Relaxed structures: amorphous Ge31Sb24Se45

A learned potential made each cell by melting and quenching, and DFT then relaxed it at 0 K.

A cell of the glass, with its volume free (Ge31Sb24Se45), relaxed in r2SCAN+rVV10:
100
Lattice="14.0732 0 0 0 14.0732 0 0 0 14.0732" pbc="T T T"
Se 9.189 8.571 0.055
Ge 8.892 10.992 0.093
Ge 11.594 6.142 0.18
Ge 4.855 7.487 0.184
Ge 10.466 0.45 0.412
Se 8.207 5.135 0.497
Ge 3.476 0.613 0.685
Se 14.072 5.565 0.817
Ge 4.406 3.822 0.943
Ge 7.255 7.273 0.87
Se 8.245 0.068 1.424
Se 2.311 2.758 1.431
Ge 13.517 13.103 1.559
Sb 11.793 2.436 1.723
Se 3.754 8.346 2.064
Se 11.629 11.574 2.332
Se 5.583 11.745 2.422
Sb 8.222 11.746 2.632
Ge 9.78 8.796 2.677
Se 1.357 11.89 2.717
Se 5.259 4.853 2.835
Se 11.003 6.559 2.8
Sb 8.683 5.207 3.126
Se 13.396 0.993 3.162
Ge 3.108 6.172 3.181
Se 7.416 7.942 3.162
Se 9.855 2.789 3.624
Se 5.902 1.161 3.737
Ge 8.484 0.682 3.958
Sb 2.32 13.936 3.971
Sb 0.409 8.945 4.104
Ge 4.912 13.043 4.343
Ge 12.45 10.747 4.463
Sb 1.553 3.607 4.838
Sb 12.85 4.446 4.872
Ge 4.116 9.344 5.014
Se 4.19 6.763 5.39
Se 10.445 9.658 5.459
Ge 13.497 6.966 5.613
Sb 5.05 2.798 5.73
Se 6.54 9.927 5.747
Se 9.767 5.804 5.929
Sb 12.307 13.13 5.852
Se 7.582 3.233 6.321
Ge 1.045 10.599 6.277
Ge 11.238 7.616 6.425
Ge 2.45 5.456 6.521
Sb 1.01 13.527 6.562
Se 8.165 13.278 6.791
Ge 0.616 2.203 6.949
Sb 5.695 12.276 6.851
Se 3.204 9.998 7.164
Se 4.55 0.931 7.395
Ge 12.638 3.622 7.464
Sb 10.828 1.594 7.566
Se 0.825 6.792 7.599
Se 6.782 6.535 7.854
Ge 7.599 9.063 7.931
Sb 7.891 1.439 8.168
Se 3.784 4.496 8.275
Ge 9.074 5.452 8.303
Ge 12.214 12.135 8.38
Sb 13.644 9.903 8.587
Se 10.419 7.725 8.674
Sb 2.381 2.399 8.995
Sb 9.735 11.369 9.139
Se 5.791 10.054 9.346
Ge 12.921 5.358 9.41
Se 2.784 12.371 9.556
Se 13.289 13.611 9.968
Ge 11.322 0.879 10.075
Sb 2.994 8.159 10.249
Se 0.356 3.579 10.33
Sb 5.901 6.058 10.28
Ge 1.566 10.448 10.303
Ge 12.322 8.142 10.41
Se 7.027 3.723 10.679
Se 5.717 0.124 10.966
Sb 9.281 13.5 11.019
Se 10.657 9.974 11.158
Se 11.245 4.883 11.297
Se 7.86 7.392 11.442
Sb 4.808 2.503 11.514
Se 1.044 6.948 11.528
Ge 6.497 9.365 11.485
Ge 3.703 13.055 11.625
Ge 11.491 2.619 11.828
Ge 4.313 8.963 12.397
Se 2.284 0.657 12.554
Se 1.008 10.879 12.644
Se 6.995 11.346 12.749
Sb 11.049 12.203 12.936
Se 9.502 2.252 13.108
Sb 1.059 3.915 13.059
Se 13.333 1.976 13.326
Se 4.051 5.422 13.284
Sb 3.474 11.196 13.579
Se 12.363 8.511 13.796
Sb 0.807 8.033 13.905
Se 5.662 2.031 14.054

A cell of the glass, with its volume free (Ge31Sb24Se45), relaxed in r2SCAN+rVV10:
100
Lattice="14.155 0 0 0 14.155 0 0 0 14.155" pbc="T T T"
Se 5.617 6.279 0.006
Se 13.584 3.052 0.127
Sb 12.73 8.52 0.607
Ge 0.278 10.693 0.592
Ge 1.556 2.138 0.762
Sb 11.31 13.759 0.788
Ge 7.374 12.849 0.869
Sb 8.175 1.208 1.378
Ge 5.231 9.254 1.643
Se 0.918 0.161 1.911
Se 2.798 3.767 1.889
Ge 13.18 4.503 2.039
Se 10.834 4.985 2.037
Sb 0.53 6.816 2.028
Sb 3.431 13.224 2.174
Sb 5.617 2.088 2.328
Ge 9.949 10.603 2.384
Se 5.897 11.722 2.434
Sb 7.16 4.537 2.494
Ge 1.858 11.038 2.482
Se 3.125 9.094 2.962
Se 11.923 9.428 3.072
Se 8.165 9.184 3.275
Se 5.247 6.013 3.542
Se 13.444 2.768 3.716
Se 9.84 12.31 4.064
Sb 9.15 1.32 4.232
Ge 10.145 7.692 4.376
Se 13.565 13.62 4.56
Se 8.475 3.769 4.69
Ge 0.971 11.783 4.7
Se 1.722 5.203 5.234
Ge 8.365 10.736 5.242
Se 6.969 0.36 5.27
Se 3.607 2.209 5.535
Ge 13.671 4.159 5.587
Ge 5.916 6.869 5.637
Se 5.378 9.097 5.819
Se 3.005 12.522 5.782
Se 13.71 10.353 6.036
Sb 11.609 5.647 6.247
Se 8.202 6.402 6.228
Sb 1.261 7.589 6.263
Se 10.208 9.416 6.39
Ge 1.874 0.522 6.454
Ge 6.002 2.344 6.461
Sb 12.218 12.488 6.454
Ge 2.701 3.861 7.249
Sb 6.669 11.917 7.221
Se 4.772 5.564 7.379
Se 10.779 1.692 7.474
Se 0 2.822 7.511
Ge 8.579 8.215 7.771
Sb 13.214 7.122 8.053
Se 9.027 12.517 8.104
Ge 10.234 4.097 8.209
Sb 3.35 7.612 8.246
Sb 8.569 0.899 8.507
Ge 5.066 1.115 8.612
Se 13.766 13.052 8.566
Sb 6.384 9.444 8.658
Se 2.656 0.768 8.916
Ge 13.769 4.725 9.064
Ge 3.209 12.429 9.181
Se 1.331 9.849 9.276
Ge 13.146 10.649 9.278
Se 9.818 7.136 9.462
Ge 7.14 4.314 9.578
Se 5.652 13.118 9.634
Se 11.75 4.271 10.2
Ge 11.82 13.545 10.188
Se 6.171 6.466 10.371
Se 5.239 2.717 10.461
Se 1.408 4.455 10.611
Ge 2.854 6.459 10.687
Sb 9.914 9.221 11.091
Se 7.468 10.023 11.072
Ge 1.305 8.421 11.217
Sb 8.967 0.11 11.329
Se 13.019 1.119 11.388
Se 12.549 11.547 11.644
Se 13.16 7.944 11.697
Se 2.392 12.34 11.794
Se 8.421 4.142 11.884
Ge 7.295 6.308 12.44
Sb 6.962 1.945 12.52
Ge 13.644 5.572 12.536
Sb 10.919 1.628 12.84
Ge 1.884 10.117 12.917
Ge 3.66 5.246 12.979
Se 6.095 13.144 12.959
Se 2.89 1.45 13.111
Se 4.268 10.01 13.503
Sb 10.867 5.548 13.649
Sb 9.197 7.856 13.577
Sb 13.794 13.07 13.601
Ge 3.917 12.482 13.717
Se 1.636 6.667 13.836
Ge 4.525 3.042 14.147
Sb 9.611 11.572 14.056

A cell of the glass, with its volume free (Ge31Sb24Se45), relaxed in r2SCAN+rVV10:
100
Lattice="14.2868 0 0 0 14.2868 0 0 0 14.2868" pbc="T T T"
Sb 2.642 0.237 0.213
Ge 1.686 4.846 0.186
Sb 13.618 7.823 0.395
Se 5.462 11.605 0.406
Se 10.98 11.551 0.678
Se 3.359 6.341 1.187
Ge 1.94 8.382 1.349
Ge 8.99 10.367 1.416
Se 8.801 1.193 1.545
Ge 4.955 2.883 1.772
Se 4.661 0.329 1.962
Se 0.575 11.329 1.986
Ge 12.526 6.049 2.134
Sb 11.146 2.246 2.161
Sb 12.585 9.848 2.25
Sb 10.043 4.945 2.278
Se 9.734 8.38 2.349
Se 14.119 4.302 2.631
Se 0.974 0.886 3.017
Sb 5.64 11.599 3.05
Se 5.871 9.01 3.064
Se 8.278 12.01 3.051
Se 3.279 3.458 3.507
Ge 0.516 12.959 3.695
Ge 3.202 1.049 4.124
Se 12.534 7.503 4.101
Sb 2.212 7.988 4.103
Sb 4.44 6.114 4.835
Se 12.738 13.127 4.816
Se 7.467 3.688 4.969
Sb 9.569 10.027 4.956
Sb 11.005 1.896 5.085
Se 2.391 12.347 5.136
Se 6.858 0.059 5.212
Sb 13.564 4.373 5.174
Sb 9.969 4.642 5.189
Ge 6.933 9.157 5.224
Ge 0.186 6.848 5.428
Ge 1.439 10.19 5.541
Ge 8.451 1.732 5.896
Sb 13.043 10.255 6.075
Sb 1.595 3.057 6.19
Se 5.67 10.98 6.191
Se 6.196 7.275 6.466
Se 10.513 7.905 6.475
Se 9.548 11.973 6.787
Ge 7.291 12.626 6.803
Ge 14.118 13.785 6.945
Sb 4.786 2.139 7.111
Sb 2.749 5.589 7.137
Sb 14.031 8.103 7.784
Se 2.191 9.417 7.797
Se 13.091 11.808 8.148
Se 12.704 1.169 8.263
Se 8.661 1.876 8.3
Se 2.978 0.74 8.405
Ge 0.094 2.846 8.445
Sb 5.038 4.618 8.567
Ge 9.866 8.3 8.643
Se 7.895 9.553 8.688
Se 12.83 4.706 8.752
Ge 6.42 1.186 8.959
Se 6.57 13.085 9.013
Sb 1.812 11.628 9.403
Se 9.768 6.129 9.664
Ge 1.949 2.244 9.997
Se 11.691 9.141 9.991
Se 4.972 8.152 10.305
Se 1.295 6.68 10.643
Ge 3.78 3.752 10.728
Ge 7.212 8.767 10.795
Ge 13.469 5.602 10.876
Sb 4.275 11.551 10.986
Ge 12.927 13.429 11.025
Se 10.573 12.389 11.067
Ge 11.391 7.079 11.195
Sb 11.509 2.496 11.415
Sb 0.597 9.848 11.379
Sb 5.458 1.803 11.47
Se 1.386 0.501 11.554
Ge 7.876 4.446 11.656
Se 8.539 0.985 11.876
Se 7.681 10.803 11.948
Ge 3.722 14.021 12.019
Ge 8.067 6.931 12.209
Se 13.667 3.759 12.332
Ge 2.824 5.565 12.263
Ge 4.146 7.794 12.565
Ge 11.562 10.571 12.572
Se 13.842 11.825 12.811
Se 12.27 0.675 13.107
Se 10.1 4.005 13.133
Se 10.18 7.601 13.228
Sb 2.883 10.196 13.185
Ge 9.973 13.66 13.179
Ge 8.423 2.363 13.827
Se 6.746 4.03 13.874
Se 6.367 7.712 13.965
Se 3.247 2.787 14.067
Ge 7.121 10.063 14.101

A cell of the glass, with its volume free (Ge31Sb24Se45), relaxed in r2SCAN+rVV10:
100
Lattice="14.1973 0 0 0 14.1973 0 0 0 14.1973" pbc="T T T"
Se 8.058 7.257 0
Se 3.284 13.234 0.039
Sb 11.171 2.024 0.131
Se 2.989 7.996 0.285
Sb 10.413 8.201 0.307
Se 11.643 11.988 0.386
Sb 9.226 3.988 0.789
Se 11.238 6.022 1.626
Se 8.954 14.06 1.804
Ge 7.02 11.148 1.973
Sb 5.998 8.636 2.126
Sb 4.193 2.255 2.165
Sb 1.454 12.476 2.289
Ge 4.325 4.929 2.393
Sb 12.624 1.244 2.498
Se 0.5 4.948 2.543
Se 0.087 8.885 2.504
Sb 5.392 13.357 2.614
Sb 1.4 1.228 2.739
Sb 7.662 2.642 2.735
Ge 13.182 6.772 2.941
Se 10.223 8.941 2.878
Sb 11.126 12.851 2.935
Ge 9.09 11.037 3.29
Ge 2.389 5.832 3.712
Sb 8.113 7.135 3.656
Ge 4.122 9.492 3.813
Ge 1.968 8.297 3.852
Sb 6.287 4.728 4.188
Se 13.891 11.943 4.346
Sb 3.523 12.09 4.357
Ge 9.505 2.208 4.727
Sb 12.076 3.007 4.652
Se 6.347 0.368 4.797
Se 12.443 6.461 5.209
Se 9.552 14.023 5.217
Se 1.949 0.992 5.297
Ge 4.917 2.36 5.271
Se 5.065 8.088 5.542
Se 8.231 10.771 5.524
Sb 11.861 8.892 5.842
Ge 0.128 13.738 5.807
Ge 9.108 8.561 5.917
Se 2.488 5.047 5.96
Se 1.327 8.851 6.105
Ge 12.59 1.124 6.519
Ge 5.577 12.455 6.893
Se 9.028 2.993 6.975
Sb 3.129 7.312 7.126
Ge 6.606 2.797 7.177
Se 11.38 11.851 7.327
Sb 10.399 0.075 7.687
Se 6.137 5.152 7.723
Se 0.905 12.568 7.77
Se 4.193 0.097 8.078
Se 14.035 2.115 8.195
Se 8.154 8.343 8.212
Se 4.526 10.434 8.221
Se 7.691 12.534 8.352
Ge 11.99 8.426 8.538
Ge 8.49 5.812 8.566
Se 13.101 6.227 8.791
Ge 5.884 1.499 9.206
Ge 0.258 0.046 9.301
Se 13.677 9.842 9.544
Ge 11.967 11.477 9.587
Ge 3.37 12.315 9.603
Ge 6.329 10.415 9.93
Sb 11.425 4.383 10.03
Ge 5.225 5.376 10.111
Ge 10.005 8.394 10.145
Ge 7.003 13.75 10.274
Se 4.63 3.021 10.527
Se 2.264 7.093 10.562
Se 12.512 13.589 10.587
Se 2.001 0.358 10.904
Se 7.655 5.68 10.946
Ge 0.139 6.09 10.927
Se 10.107 10.747 10.853
Sb 13.947 3.477 11.179
Se 9.104 2.363 11.287
Se 5.297 12.405 11.335
Se 5.197 8.513 11.511
Ge 7.703 8.081 11.828
Se 2.226 10.56 12.046
Ge 8.462 0.21 12.17
Se 11.016 5.56 12.304
Ge 1.634 8.338 12.475
Se 13.589 7.57 12.686
Ge 7.417 3.297 12.927
Sb 0.973 13.333 13.07
Se 2.519 4.483 13.306
Ge 4.421 10.047 13.333
Se 6.748 0.943 13.639
Sb 3.411 1.947 13.566
Sb 12.895 4.3 13.734
Se 7.838 11.12 13.892
Se 0.788 1.609 14.022
Sb 4.541 5.882 14.021
Ge 9.508 12.882 13.982

A cell of the glass, with its volume free (Ge31Sb24Se45), relaxed in r2SCAN+rVV10:
100
Lattice="14.2977 0 0 0 14.2977 0 0 0 14.2977" pbc="T T T"
Sb 3.721 1.138 0.426
Se 9.657 8.019 0.419
Se 3.997 10.086 0.479
Se 11.973 13.844 0.615
Sb 13.337 5.794 0.676
Se 13.968 8.414 0.696
Sb 9.201 2.364 0.79
Se 1.964 13.517 1.169
Ge 2.79 6.837 1.338
Ge 10.115 12.47 1.331
Sb 6.58 13.996 1.399
Se 9.663 4.78 1.583
Se 1.385 4.935 1.57
Ge 13.414 12.04 1.761
Se 4.915 5.938 1.942
Se 11.29 10.601 2.206
Se 13.123 3.024 2.343
Sb 11.124 1.311 2.766
Sb 1.817 8.743 2.932
Se 6.433 1.794 3.023
Sb 3.908 2.537 2.953
Se 8.791 13.576 2.962
Se 12.353 6.8 3.35
Sb 5.422 12.07 3.289
Ge 2.799 12.785 3.474
Sb 8.214 4.545 3.75
Se 6.911 8.236 3.836
Se 13.424 13.255 3.888
Ge 12.711 4.478 4.245
Ge 5.03 6.683 4.195
Ge 0.214 7.145 4.301
Se 2.816 0.7 4.475
Sb 9.201 7.161 4.633
Se 9.639 2.665 4.909
Sb 0.674 11.468 4.93
Se 0.779 4.926 5.017
Se 3.37 8.108 5.074
Sb 5.636 13.996 5.457
Se 5.497 4.852 5.605
Ge 6.169 9.975 5.578
Se 12.436 10.086 5.633
Sb 8.84 10.67 5.562
Se 13.042 2.086 6.174
Ge 11.366 3.927 6.334
Ge 13.787 8.252 6.342
Se 8.239 13.149 6.346
Se 4.249 12.404 7.044
Sb 0.707 13.444 7.059
Ge 1.994 5.572 7.336
Ge 8.652 7.244 7.273
Sb 12.112 13.567 7.286
Se 2.341 3.156 7.62
Se 12.391 6.899 7.655
Se 1.229 9.118 7.691
Ge 4.771 5.809 7.842
Sb 6.16 8.157 7.789
Ge 11.882 10.925 7.866
Se 6.791 2.097 7.977
Sb 9.458 9.716 8.314
Sb 0.095 2.159 8.446
Se 8.943 5.107 8.366
Ge 8.012 12.127 8.582
Ge 6.678 4.4 8.843
Ge 5.649 12.829 8.919
Ge 14.24 5.986 8.987
Se 10.169 1.603 9.41
Sb 13.836 10 9.479
Se 13.045 3.973 9.637
Ge 5.694 0.908 9.733
Sb 1.001 12.415 9.706
Ge 9.278 13.717 10.047
Sb 12.888 14.067 10.084
Ge 3.994 2.819 10.201
Se 3.34 9.619 10.284
Sb 7.171 8.235 10.552
Ge 4.818 11.405 10.759
Se 3.284 5.853 10.855
Se 2.046 1.663 11.091
Ge 13.775 7.253 11.227
Se 11.03 12.499 11.155
Ge 7.218 4.082 11.269
Se 11.403 7.905 11.286
Ge 8.975 2.315 11.357
Ge 4.539 7.825 11.452
Se 7.543 0.324 11.618
Se 6.919 10.603 11.563
Se 4.071 13.049 12.369
Se 5.402 2.971 12.482
Se 14.028 5.209 12.522
Se 7.819 5.879 12.682
Ge 0.841 8.675 12.895
Se 0.618 11.097 12.858
Se 10.712 2.444 12.975
Ge 3.847 4.855 13.136
Sb 10.474 6.217 13.09
Sb 1.792 2.97 13.355
Ge 3.198 8.133 13.547
Ge 2.679 11.782 13.804
Ge 10.949 9.957 13.929
Se 8.829 11.554 13.975

A cell of the glass, with its volume free (Ge31Sb24Se45), relaxed in r2SCAN+rVV10:
100
Lattice="14.3121 0 0 0 14.3121 0 0 0 14.3121" pbc="T T T"
Se 12.552 13.061 0.305
Ge 1.088 4.087 0.368
Se 1.485 6.408 0.378
Ge 0.653 9.56 0.352
Se 8.882 13.751 0.445
Sb 9.056 6.847 0.611
Sb 12.246 9.33 0.826
Ge 5.314 8.295 1.304
Ge 3.794 2.694 1.429
Ge 8.504 4.349 1.452
Sb 7.43 11.438 1.636
Ge 4.846 5.149 1.721
Sb 11.807 6.652 1.691
Se 10.602 3.532 2.233
Se 1.559 3.228 2.505
Se 0.736 10.765 2.544
Ge 12.424 11.521 2.518
Se 7.21 8.944 2.613
Ge 3.305 0.161 2.678
Se 4.015 7.093 2.936
Se 9.743 11.2 2.936
Se 6.797 4.373 3.095
Se 3.898 11.966 3.132
Se 5.456 0.84 3.743
Se 12.184 14.229 3.938
Se 8.564 0.5 4.068
Sb 14.202 6.434 4.182
Se 9.988 7.006 4.306
Ge 0.202 9.123 4.29
Ge 5.931 12.733 4.371
Ge 10.157 13.111 4.364
Sb 10.58 2.104 4.464
Se 2.015 0.627 4.898
Sb 3.724 4.274 5.048
Ge 2.324 12.326 5.154
Se 12.706 10.274 5.369
Ge 11.945 6.515 5.624
Se 2.189 9.323 5.561
Sb 7.929 6.208 5.693
Ge 4.152 1.615 5.867
Se 8.278 3.622 5.933
Se 5.558 8.898 6.182
Sb 8.329 10.508 6.229
Ge 1.396 4.248 6.433
Se 13.286 2.765 6.466
Se 10.316 12.19 6.541
Se 4.327 12.776 6.603
Sb 1.43 6.991 6.678
Ge 12.131 8.559 6.974
Ge 11.93 4.651 7.297
Se 5.14 5.04 7.257
Se 10.06 1.032 7.524
Ge 5.154 10.766 7.593
Ge 9.76 3.469 7.807
Ge 9.799 8.848 7.815
Ge 4.302 7.455 7.911
Ge 12.35 1.281 8.088
Se 9.017 6.579 8.058
Se 2.056 2.763 8.277
Se 7.229 11.604 8.32
Se 13.605 13.612 8.284
Sb 14.116 8.24 8.709
Se 6.777 1.491 8.99
Ge 3.842 4.067 9.121
Se 3.611 10.45 9.357
Sb 12.722 5.882 9.562
Se 6.04 7.501 9.739
Ge 8.466 2.957 9.868
Se 9.38 9.664 10.01
Se 12.356 2.422 10.205
Se 2.838 5.943 10.23
Se 2.799 0.123 10.652
Sb 5.168 2.474 10.805
Sb 10.351 13.222 10.814
Sb 0.686 4.651 10.891
Ge 4.924 9.181 10.927
Sb 13.255 13.686 10.866
Ge 10.194 1.591 11.021
Se 14.037 11.244 11.289
Sb 7.109 4.586 11.494
Sb 11.184 8.677 11.584
Ge 1.224 1.11 12.212
Sb 10.11 6.057 12.284
Se 6.399 10.362 12.433
Ge 3.539 12.841 12.436
Sb 0.212 7.03 12.498
Se 3.166 8.698 12.455
Sb 7.226 14.157 12.729
Se 10.312 2.424 13.243
Se 2.845 3.032 13.386
Ge 10.475 12.468 13.419
Sb 7.766 2.683 13.587
Ge 12.455 5.761 13.57
Ge 0.093 11.742 13.579
Se 13.26 3.475 13.837
Sb 9.758 9.884 13.827
Se 1.661 13.569 14.028
Se 5.045 14.141 14.046
Sb 4.327 10.371 14.066
Se 5.874 6.41 14.176
